Relaxed surfaces of Ge5Ni4Ga2 (R-3m)

Miller indices refer to the conventional cell with roughly a = 4.0 Å, c = 34.4 Å. A slab's termination, or an adsorbate's site, needn't be the most stable one. Unless it was free, the lattice is the bulk crystal's, which may come from another functional.

A (0001) slab (2 Ga, 5 Ge and 4 Ni atoms), relaxed in r2SCAN:
11
Lattice="3.9953 0 0 -1.9976 3.46 0 0 0 23.9522" pbc="T T F"
Ge 0 0 7.098
Ni 1.998 1.153 7.858
Ge 0 2.307 8.7
Ga 1.998 1.153 10.232
Ni 0 2.307 11.185
Ge 0 0 11.976
Ni 1.998 1.153 12.768
Ga 0 2.307 13.72
Ge 1.998 1.153 15.252
Ni 0 2.307 16.094
Ge 0 0 16.854

A (0001) slab with H added as an adsorbate (6 Ga, 15 Ge, 1 H and 12 Ni atoms), relaxed in r2SCAN with the first 18 atoms held:
34
Lattice="0 6.92 0 -5.9929 3.46 0 0 0 23.9522" pbc="T T F"
Ge 0 0 5.848
Ge -1.998 3.46 5.848
Ge -3.995 6.92 5.848
Ni -1.998 1.153 6.608
Ni -3.995 4.613 6.608
Ni 0 4.613 6.608
Ge -3.995 2.307 7.45
Ge 0 2.307 7.45
Ge -1.998 5.767 7.45
Ga -1.998 1.153 8.982
Ga -3.995 4.613 8.982
Ga 0 4.613 8.982
Ni -3.995 2.307 9.935
Ni 0 2.307 9.935
Ni -1.998 5.767 9.935
Ge 0 0 10.726
Ge -1.998 3.46 10.726
Ge -3.995 6.92 10.726
Ni -1.998 1.155 11.512
Ni -3.994 4.612 11.512
Ni -0.002 4.612 11.512
Ga -3.992 2.309 12.475
Ga -0.003 2.309 12.475
Ga -1.998 5.763 12.475
Ge -4.003 4.618 14.023
Ge -5.986 8.078 14.023
Ge -1.998 8.065 14.023
Ni -5.99 5.765 14.825
Ni -1.998 5.77 14.825
Ni -3.999 9.225 14.825
Ge 0 0 15.645
Ge -1.998 3.46 15.649
Ge -3.995 6.92 15.645
H -1.998 3.46 17.198

A (0001) slab with H added as an adsorbate (6 Ga, 15 Ge, 1 H and 12 Ni atoms), relaxed in r2SCAN with the first 18 atoms held:
34
Lattice="0 6.92 0 -5.9929 3.46 0 0 0 23.9522" pbc="T T F"
Ge 0 0 5.848
Ge -1.998 3.46 5.848
Ge -3.995 6.92 5.848
Ni -1.998 1.153 6.608
Ni -3.995 4.613 6.608
Ni 0 4.613 6.608
Ge -3.995 2.307 7.45
Ge 0 2.307 7.45
Ge -1.998 5.767 7.45
Ga -1.998 1.153 8.982
Ga -3.995 4.613 8.982
Ga 0 4.613 8.982
Ni -3.995 2.307 9.935
Ni 0 2.307 9.935
Ni -1.998 5.767 9.935
Ge 0 0 10.726
Ge -1.998 3.46 10.726
Ge -3.995 6.92 10.726
Ni -3.994 4.607 11.526
Ni 0 4.61 11.509
Ni -1.999 8.067 11.526
Ga -3.99 2.306 12.481
Ga 0 2.298 12.496
Ga -2.003 5.766 12.481
Ge -1.991 1.18 14.01
Ge -4.002 4.64 14.01
Ge 0 4.572 13.974
Ni -4.005 2.35 14.833
Ni -1.988 5.81 14.833
Ni 0 2.318 14.906
Ge -2.024 3.525 15.651
Ge 0 6.817 15.714
Ge -3.969 6.985 15.651
H 0 1.579 16.302

A (0001) slab with CO added as an adsorbate (1 C, 6 Ga, 15 Ge, 12 Ni and 1 O atoms), relaxed in r2SCAN with the first 18 atoms held:
35
Lattice="0 6.92 0 -5.9929 3.46 0 0 0 23.9522" pbc="T T F"
Ge 0 0 5.848
Ge -1.998 3.46 5.848
Ge -3.995 6.92 5.848
Ni -1.998 1.153 6.608
Ni -3.995 4.613 6.608
Ni 0 4.613 6.608
Ge -3.995 2.307 7.45
Ge 0 2.307 7.45
Ge -1.998 5.767 7.45
Ga -1.998 1.153 8.982
Ga -3.995 4.613 8.982
Ga 0 4.613 8.982
Ni -3.995 2.307 9.935
Ni 0 2.307 9.935
Ni -1.998 5.767 9.935
Ge 0 0 10.726
Ge -1.998 3.46 10.726
Ge -3.995 6.92 10.726
Ni -1.973 1.167 11.528
Ni -4.019 4.627 11.528
Ni 0 4.585 11.527
Ga -1.997 5.766 12.455
Ga -3.995 9.225 12.455
Ga 0.001 2.306 12.559
Ge -1.956 1.174 14.005
Ge -4.035 4.634 14.005
Ge -5.992 8.025 14.004
Ni -1.997 5.763 14.781
Ni -3.994 9.223 14.781
Ni -5.992 5.765 15.056
Ge -2.167 3.554 15.688
Ge -3.824 7.014 15.688
Ge -5.992 10.183 15.688
C 0 2.31 16.829
O 0 2.311 17.98

A (0001) slab with CO added as an adsorbate (1 C, 6 Ga, 15 Ge, 12 Ni and 1 O atoms), relaxed in r2SCAN with the first 18 atoms held:
35
Lattice="0 6.92 0 -5.9929 3.46 0 0 0 23.9522" pbc="T T F"
Ge 0 0 5.848
Ge -1.998 3.46 5.848
Ge -3.995 6.92 5.848
Ni -1.998 1.153 6.608
Ni -3.995 4.613 6.608
Ni 0 4.613 6.608
Ge -3.995 2.307 7.45
Ge 0 2.307 7.45
Ge -1.998 5.767 7.45
Ga -1.998 1.153 8.982
Ga -3.995 4.613 8.982
Ga 0 4.613 8.982
Ni -3.995 2.307 9.935
Ni 0 2.307 9.935
Ni -1.998 5.767 9.935
Ge 0 0 10.726
Ge -1.998 3.46 10.726
Ge -3.995 6.92 10.726
Ni -1.997 1.153 11.525
Ni -3.995 4.614 11.525
Ni 0 4.613 11.529
Ga -3.995 2.307 12.481
Ga 0 2.306 12.481
Ga -1.998 5.767 12.481
Ge -1.998 1.154 14.003
Ge -3.995 4.614 14.003
Ge -5.992 8.074 14.011
Ni -3.994 2.308 14.843
Ni 0 2.307 14.843
Ni -1.998 5.767 14.843
Ge -1.995 3.462 15.618
Ge -3.996 6.921 15.616
Ge 0 6.919 15.616
C -5.627 8.284 18.395
O -5.029 8.67 19.27
